Relaxed structures from a DFT study of interstitial Cu at the As core of the Lomer edge dislocation in GaAs (F-43m)

They can include metastable forms and reference structures, such as a clean host or a free molecule. Learned potentials proposed many of the starting structures, and made any amorphous part.

The defect in the dipole's cell (As280CuGa280, charge +1), relaxed in r2SCAN:
561
Lattice="19.9079 -20.1493 -2.0116 19.9108 20.1493 1.9971 0 0 16.0337" pbc="T T T"
Ga 19.985 -17.977 0.01
As 22.067 -16.55 -0.004
As 18.088 -16.509 -0.011
Ga 24.431 -12.282 -0.008
Ga 20.44 -12.245 -0.007
Ga 16.544 -12.138 -0.008
Ga 12.631 -11.977 -0.007
As 26.509 -10.886 -0.008
As 18.531 -10.753 -0.008
As 22.453 -10.811 -0.009
As 10.615 -10.674 -0.006
As 14.637 -10.677 -0.008
Ga 8.634 -6.676 -0.004
Ga 12.596 -6.674 -0.006
Ga 16.494 -6.564 -0.007
Ga 20.359 -6.477 -0.008
Ga 24.361 -6.476 -0.008
Ga 28.434 -6.404 -0.001
Ga 32.56 -6.404 -0.005
As 10.614 -5.361 -0.005
As 6.729 -5.224 -0.003
As 14.501 -5.224 -0.006
As 18.35 -5.037 -0.008
As 22.308 -5.029 -0.008
As 26.338 -4.982 -0.006
As 34.681 -5.001 0.01
As 30.493 -4.884 0.017
Ga 9.405 -1.239 -0.004
Ga 11.837 -1.24 -0.004
Ga 5.574 -0.821 0
Ga 15.677 -0.822 -0.006
Ga 1.584 -0.742 0.004
Ga 19.687 -0.743 -0.007
Ga 23.718 -0.699 -0.006
Ga 32.959 -0.71 0.037
Ga 27.801 -0.62 0.004
Ga 37.45 -0.615 0.014
As 19.565 -19.398 1.996
Ga 18.294 -15.089 1.997
Ga 22.267 -15.131 2.001
As 20.332 -13.671 1.995
As 24.352 -13.732 1.997
As 16.477 -13.518 1.994
Ga 18.526 -9.359 1.996
Ga 22.448 -9.368 1.996
Ga 26.489 -9.402 1.998
Ga 10.615 -9.331 1.998
Ga 14.624 -9.331 1.996
As 8.607 -8.017 2
As 12.622 -8.015 1.998
As 16.575 -7.933 1.997
As 20.466 -7.9 1.996
As 24.457 -7.932 1.997
As 28.499 -7.888 2.004
Ga 10.616 -4.029 2
Ga 6.849 -3.864 2.001
Ga 14.386 -3.864 1.999
Ga 18.155 -3.625 1.996
Ga 22.119 -3.598 1.996
Ga 26.198 -3.527 1.998
Ga 34.832 -3.507 1.987
Ga 30.461 -3.389 2.022
As 8.793 -2.51 2
As 12.44 -2.513 2.001
As 5.126 -2.212 2.002
As 16.108 -2.213 1.998
As 20.043 -2.148 1.997
As 24.047 -2.119 1.998
As 32.765 -2.076 2.044
As 37.004 -2.092 1.972
As 28.199 -2.028 2.003
Ga 8.192 1.912 2.003
Ga 13.052 1.909 1.999
Ga 4.069 2.102 2.007
Ga 17.179 2.097 1.997
Ga 21.189 2.145 1.997
Ga 25.125 2.207 1.999
Ga 35.939 2.217 2.04
Ga 28.788 2.684 1.996
Ga 32.262 2.683 2.013
As 10.62 3.108 2.002
As 6.25 3.47 2.003
As 14.993 3.467 2
As 19.097 3.584 1.998
As 23.066 3.636 1.998
As 26.767 3.933 1.995
As 34.286 3.929 1.982
As 30.527 4.275 1.992
Ga 8.598 7.716 2.003
Ga 12.633 7.715 2.002
Ga 16.712 7.863 2
Ga 20.705 7.898 1.998
Ga 24.598 8.007 1.995
Ga 28.512 8.17 1.992
As 10.615 9.24 2.003
As 14.63 9.263 2.002
As 18.69 9.335 2
As 22.611 9.395 1.996
As 26.504 9.469 1.994
Ga 24.648 13.584 1.995
Ga 16.768 13.662 2.003
Ga 20.783 13.667 2.001
As 18.822 15.112 2.019
As 22.789 15.113 1.997
Ga 19.958 -17.997 3.999
As 22.05 -16.562 3.999
As 18.077 -16.51 3.997
Ga 24.431 -12.281 4.001
Ga 20.438 -12.247 3.999
Ga 16.543 -12.138 3.999
Ga 12.631 -11.978 4
As 26.509 -10.886 4.002
As 18.53 -10.753 3.999
As 22.451 -10.812 3.999
As 10.615 -10.675 4.002
As 14.636 -10.678 4
Ga 8.635 -6.676 4.004
Ga 12.597 -6.674 4.002
Ga 16.495 -6.564 4.001
Ga 20.361 -6.476 4
Ga 24.367 -6.472 4
Ga 28.45 -6.39 4.008
Ga 32.579 -6.376 3.999
As 10.615 -5.361 4.004
As 6.729 -5.224 4.005
As 14.502 -5.224 4.003
As 18.351 -5.037 4
As 22.312 -5.028 4
As 26.346 -4.979 4.002
As 34.696 -4.967 3.992
As 30.506 -4.872 4.017
Ga 9.401 -1.238 4.004
Ga 11.835 -1.238 4.004
Ga 5.561 -0.822 4.007
Ga 15.677 -0.822 4.002
Ga 1.552 -0.738 4.009
Ga 19.687 -0.743 4.002
Ga 23.719 -0.699 4.002
Ga 37.339 -0.697 3.995
Ga 27.805 -0.619 4.007
Ga 33.211 -0.621 4.012
As 7.754 0.531 4.006
As 13.482 0.53 4.003
As 3.685 0.697 4.008
As 17.553 0.695 4.001
As 21.582 0.744 4.001
As 25.616 0.816 4.003
As 35.428 0.801 4.003
As 29.273 1.342 3.999
As 31.76 1.343 4.004
Ga 10.618 4.632 4.006
Ga 6.406 4.912 4.008
Ga 14.832 4.909 4.004
Ga 18.885 5.007 4.002
Ga 22.85 5.053 4.002
Ga 26.678 5.307 3.999
Ga 34.375 5.307 3.99
Ga 30.525 5.579 3.997
As 8.584 6.214 4.007
As 12.652 6.213 4.006
As 16.795 6.412 4.004
As 20.813 6.476 4.002
As 24.664 6.63 3.999
As 28.515 6.836 3.997
As 32.536 6.835 3.992
Ga 10.608 10.739 4.01
Ga 14.641 10.75 4.007
Ga 18.692 10.779 4.005
Ga 22.616 10.787 4.001
Ga 26.517 10.815 3.998
As 16.678 12.216 4.01
As 20.673 12.248 4.005
As 24.565 12.216 3.999
As 12.623 12.266 4.014
Ga 22.99 16.524 4.002
Ga 19.018 16.566 4.01
As 21.103 18.006 4.001
As 19.565 -19.398 6.001
Ga 18.293 -15.089 5.999
Ga 22.263 -15.135 6
As 20.331 -13.67 6.001
As 24.35 -13.735 6.002
As 16.477 -13.516 6.002
Ga 18.527 -9.359 6.003
Ga 22.45 -9.365 6.002
Ga 26.494 -9.397 6.006
Ga 30.524 -9.402 6.004
Ga 10.616 -9.331 6.006
Ga 14.625 -9.331 6.004
As 8.607 -8.017 6.008
As 12.623 -8.015 6.006
As 16.576 -7.932 6.005
As 20.468 -7.899 6.003
As 24.46 -7.93 6.003
As 28.505 -7.881 6.009
Ga 10.617 -4.029 6.008
Ga 6.849 -3.864 6.009
Ga 14.386 -3.864 6.007
Ga 18.157 -3.625 6.005
Ga 22.123 -3.597 6.004
Ga 26.209 -3.522 6.004
Ga 34.837 -3.514 5.999
Ga 30.509 -3.361 6.009
As 8.793 -2.51 6.008
As 12.44 -2.513 6.008
As 5.126 -2.213 6.011
As 16.109 -2.213 6.006
As 20.045 -2.148 6.005
As 24.052 -2.119 6.005
As 37.001 -2.115 5.997
As 28.214 -2.025 6.006
As 32.825 -2.029 6.008
Ga 8.187 1.911 6.011
Ga 13.051 1.909 6.007
Ga 4.06 2.101 6.012
Ga 17.179 2.098 6.006
Ga 21.189 2.146 6.005
Ga 25.124 2.207 6.006
Ga 35.927 2.213 5.998
Ga 28.788 2.683 6.004
Ga 32.258 2.687 6.004
As 10.618 3.107 6.01
As 6.244 3.469 6.011
As 14.993 3.467 6.008
As 19.096 3.584 6.007
As 23.065 3.637 6.006
As 26.766 3.932 6.003
As 34.282 3.934 5.994
As 30.522 4.278 6.001
Ga 8.599 7.716 6.012
Ga 12.634 7.716 6.011
Ga 16.712 7.864 6.009
Ga 20.704 7.899 6.006
Ga 24.597 8.007 6.004
Ga 28.511 8.171 6.001
As 10.616 9.241 6.014
As 14.631 9.265 6.012
As 18.69 9.336 6.009
As 22.611 9.395 6.005
As 26.503 9.47 6.002
Ga 24.649 13.584 6.003
Ga 16.769 13.685 6.008
Ga 20.779 13.676 6.006
As 18.827 15.127 6.008
As 22.791 15.113 6.005
Ga 19.97 -17.984 7.994
As 22.058 -16.555 8.003
As 18.082 -16.505 8.002
Ga 24.431 -12.282 8.005
Ga 20.442 -12.243 8.002
Ga 16.544 -12.136 8.005
Ga 12.63 -11.976 8.008
As 26.51 -10.887 8.006
As 18.532 -10.752 8.007
As 22.454 -10.81 8.005
As 10.614 -10.673 8.011
As 14.636 -10.676 8.008
Ga 8.636 -6.676 8.013
Ga 12.597 -6.674 8.01
Ga 16.495 -6.564 8.009
Ga 20.363 -6.476 8.008
Ga 24.37 -6.471 8.007
Ga 28.459 -6.381 8.009
Ga 32.582 -6.373 8.008
As 10.615 -5.361 8.012
As 6.73 -5.224 8.013
As 14.503 -5.224 8.011
As 18.352 -5.037 8.009
As 22.313 -5.028 8.008
As 26.349 -4.978 8.008
As 34.699 -4.971 8.004
As 30.52 -4.855 8.011
Ga 9.401 -1.238 8.012
Ga 11.835 -1.238 8.012
Ga 5.561 -0.821 8.014
Ga 15.677 -0.822 8.01
Ga 1.551 -0.737 8.013
Ga 19.688 -0.743 8.009
Ga 23.721 -0.699 8.008
Ga 37.337 -0.688 7.995
Ga 27.809 -0.618 8.006
Ga 33.236 -0.613 8.001
As 7.754 0.531 8.014
As 13.482 0.53 8.011
As 3.684 0.697 8.015
As 17.553 0.695 8.009
As 21.583 0.744 8.009
As 25.617 0.816 8.009
As 35.435 0.819 7.998
As 29.28 1.341 8.006
As 31.767 1.344 8.002
Ga 10.618 4.632 8.014
Ga 6.405 4.911 8.015
Ga 14.832 4.909 8.012
Ga 18.884 5.007 8.011
Ga 22.85 5.053 8.01
Ga 26.678 5.306 8.008
Ga 34.373 5.311 7.998
Ga 30.524 5.58 8.005
As 8.583 6.213 8.015
As 12.653 6.213 8.014
As 16.795 6.412 8.013
As 20.813 6.476 8.011
As 24.664 6.63 8.008
As 28.514 6.837 8.006
As 32.534 6.837 8.002
Ga 14.644 10.757 8.014
Ga 18.691 10.784 8.011
Ga 22.614 10.79 8.008
Ga 26.517 10.815 8.007
As 16.68 12.224 8.012
As 24.566 12.216 8.007
As 12.632 12.278 8.016
As 20.673 12.252 8.01
Ga 22.989 16.526 8.009
Ga 19.022 16.556 8.013
As 21.101 18.004 8.009
As 19.593 -19.377 10.001
Ga 18.306 -15.076 9.997
Ga 22.27 -15.13 10.006
As 20.34 -13.663 10.006
As 24.354 -13.732 10.009
As 16.48 -13.513 10.009
Ga 18.527 -9.36 10.012
Ga 22.449 -9.368 10.01
Ga 26.491 -9.4 10.01
Ga 10.616 -9.332 10.016
Ga 14.625 -9.332 10.013
As 8.607 -8.017 10.017
As 12.623 -8.016 10.015
As 16.576 -7.933 10.013
As 20.467 -7.9 10.012
As 24.458 -7.932 10.01
As 28.503 -7.885 10.006
Ga 10.617 -4.029 10.016
Ga 6.85 -3.864 10.017
Ga 14.386 -3.864 10.015
Ga 18.157 -3.626 10.013
Ga 22.122 -3.598 10.012
Ga 26.206 -3.524 10.011
Ga 34.842 -3.497 9.994
Ga 30.503 -3.355 10.008
As 8.793 -2.51 10.016
As 12.441 -2.513 10.016
As 5.127 -2.213 10.019
As 16.109 -2.213 10.014
As 20.045 -2.148 10.013
As 24.051 -2.119 10.012
As 37.009 -2.104 10.004
As 28.21 -2.025 10.009
As 32.828 -2.023 10.002
Ga 8.189 1.911 10.018
Ga 13.051 1.909 10.015
Ga 4.063 2.101 10.018
Ga 17.179 2.097 10.014
Ga 21.189 2.145 10.013
Ga 25.125 2.207 10.011
Ga 35.931 2.219 9.991
Ga 28.791 2.681 10.009
Ga 32.261 2.688 9.998
As 10.619 3.107 10.018
As 6.246 3.469 10.018
As 14.993 3.467 10.016
As 19.097 3.584 10.015
As 23.066 3.636 10.014
As 26.769 3.931 10.011
As 34.284 3.937 10.002
As 30.524 4.278 10.009
Ga 8.601 7.717 10.018
Ga 12.635 7.717 10.018
Ga 16.712 7.866 10.016
Ga 20.704 7.9 10.014
Ga 24.597 8.008 10.012
Ga 28.512 8.17 10.011
As 10.618 9.243 10.018
As 14.631 9.267 10.017
As 18.69 9.338 10.015
As 22.61 9.397 10.013
As 26.504 9.47 10.012
Ga 24.649 13.584 10.011
Ga 16.771 13.683 10.017
Ga 20.781 13.674 10.014
As 18.83 15.124 10.017
As 22.792 15.113 10.012
Ga 19.988 -17.971 12.002
As 18.109 -16.484 12.004
As 22.072 -16.549 12.012
Ga 24.431 -12.282 12.015
Ga 20.441 -12.245 12.015
Ga 16.545 -12.138 12.015
Ga 12.631 -11.977 12.018
As 26.51 -10.886 12.015
As 18.532 -10.753 12.017
As 22.453 -10.811 12.015
As 10.616 -10.674 12.02
As 14.637 -10.677 12.017
Ga 8.635 -6.676 12.021
Ga 12.597 -6.674 12.019
Ga 16.494 -6.565 12.018
Ga 20.36 -6.477 12.016
Ga 24.363 -6.475 12.015
Ga 28.44 -6.399 12.01
Ga 32.569 -6.39 12.018
As 10.615 -5.361 12.02
As 6.73 -5.224 12.021
As 14.502 -5.224 12.019
As 18.351 -5.037 12.017
As 22.31 -5.029 12.016
As 26.341 -4.981 12.014
As 34.696 -4.982 11.983
As 30.5 -4.874 11.999
Ga 9.402 -1.238 12.02
Ga 11.835 -1.239 12.021
Ga 5.565 -0.822 12.023
Ga 15.677 -0.822 12.018
Ga 1.56 -0.738 12.018
Ga 19.687 -0.743 12.017
Ga 23.718 -0.699 12.014
Ga 37.377 -0.651 11.978
Ga 27.803 -0.617 12.004
Ga 33.234 -0.606 11.989
As 7.756 0.531 12.023
As 13.482 0.53 12.019
As 3.69 0.698 12.024
As 17.553 0.695 12.018
As 21.582 0.744 12.017
As 25.615 0.816 12.017
As 35.451 0.829 12.007
As 29.28 1.339 12.014
As 31.769 1.348 12.002
Ga 10.619 4.632 12.021
Ga 6.408 4.912 12.021
Ga 14.833 4.909 12.02
Ga 18.885 5.007 12.019
Ga 22.851 5.053 12.018
Ga 26.679 5.306 12.014
Ga 34.376 5.316 12.003
Ga 30.528 5.578 12.014
As 8.585 6.214 12.022
As 12.653 6.213 12.021
As 16.796 6.412 12.02
As 20.814 6.476 12.018
As 24.665 6.63 12.016
As 28.517 6.835 12.015
As 32.535 6.839 12.01
Ga 10.613 10.743 12.023
Ga 14.643 10.754 12.022
Ga 18.692 10.781 12.02
Ga 22.615 10.789 12.018
Ga 26.517 10.815 12.016
As 16.68 12.221 12.019
As 24.566 12.216 12.016
As 12.628 12.274 12.02
As 20.673 12.251 12.018
Ga 22.992 16.524 12.016
Ga 19.025 16.562 12.015
As 21.104 18.005 12.015
As 19.644 -19.354 14.024
Ga 18.3 -15.083 14.019
Ga 22.268 -15.131 14.021
As 20.336 -13.667 14.021
As 24.354 -13.733 14.02
As 16.479 -13.516 14.021
Ga 18.527 -9.36 14.021
Ga 22.448 -9.368 14.02
Ga 26.489 -9.401 14.02
Ga 30.514 -9.411 14.02
Ga 10.616 -9.331 14.024
Ga 14.625 -9.331 14.022
As 8.607 -8.017 14.025
As 12.623 -8.015 14.023
As 16.576 -7.933 14.022
As 20.466 -7.9 14.021
As 24.457 -7.932 14.02
As 28.5 -7.884 14.02
Ga 10.615 -4.029 14.024
Ga 6.849 -3.865 14.025
Ga 14.385 -3.865 14.023
Ga 18.153 -3.626 14.021
Ga 22.113 -3.6 14.021
Ga 34.755 -3.617 14.015
Ga 26.175 -3.534 14.021
Ga 30.334 -3.459 14.029
As 8.792 -2.509 14.025
As 12.439 -2.514 14.025
As 5.127 -2.211 14.029
As 16.107 -2.213 14.023
As 20.04 -2.148 14.022
As 24.038 -2.118 14.021
As 32.74 -2.066 13.965
As 28.166 -2.022 14.022
As 37.1 -2.048 14.011
Ga 8.194 1.911 14.027
Ga 13.053 1.909 14.024
Ga 4.073 2.102 14.026
Ga 17.18 2.097 14.022
Ga 21.191 2.145 14.022
Ga 25.128 2.206 14.022
Ga 35.974 2.248 13.989
Ga 28.794 2.682 14.015
Ga 32.277 2.686 13.991
As 10.621 3.108 14.026
As 6.253 3.471 14.026
As 14.994 3.467 14.024
As 19.098 3.584 14.023
As 23.068 3.636 14.022
As 26.771 3.932 14.018
As 34.296 3.939 14.007
As 30.534 4.273 14.018
Ga 8.599 7.716 14.026
Ga 12.634 7.715 14.026
Ga 16.713 7.863 14.025
Ga 20.705 7.898 14.023
Ga 24.598 8.007 14.02
Ga 28.512 8.17 14.019
As 10.616 9.24 14.026
As 14.631 9.263 14.025
As 18.69 9.336 14.024
As 22.611 9.395 14.021
As 26.505 9.469 14.02
Ga 24.649 13.584 14.02
Ga 16.775 13.671 14.028
Ga 20.782 13.673 14.023
As 18.825 15.124 14.019
As 22.791 15.113 14.02
Cu 34.962 -1.187 14.749
As 7.762 0.533 16.032
As 13.482 0.53 16.028
As 3.704 0.7 16.033
As 17.553 0.695 16.027
As 21.582 0.745 16.026
As 25.615 0.816 16.028
As 35.485 0.865 15.989
As 29.271 1.344 16.023
As 31.761 1.377 16.017
Ga 10.619 4.632 16.031
Ga 6.408 4.911 16.032
Ga 14.833 4.908 16.029
Ga 18.886 5.006 16.027
Ga 22.852 5.052 16.026
Ga 26.68 5.306 16.023
Ga 34.378 5.31 16.013
Ga 30.53 5.577 16.021
As 8.585 6.214 16.031
As 12.653 6.213 16.03
As 16.796 6.411 16.029
As 20.814 6.475 16.027
As 24.665 6.63 16.024
As 28.518 6.833 16.022
As 32.538 6.836 16.02
Ga 14.641 10.747 16.031
Ga 18.693 10.778 16.029
Ga 22.615 10.788 16.025
Ga 26.517 10.815 16.024
As 16.678 12.214 16.029
As 24.565 12.216 16.024
As 12.624 12.266 16.031
As 20.673 12.25 16.027
Ga 19.064 16.504 16.046
Ga 22.992 16.523 16.025
As 21.102 18.009 16.027
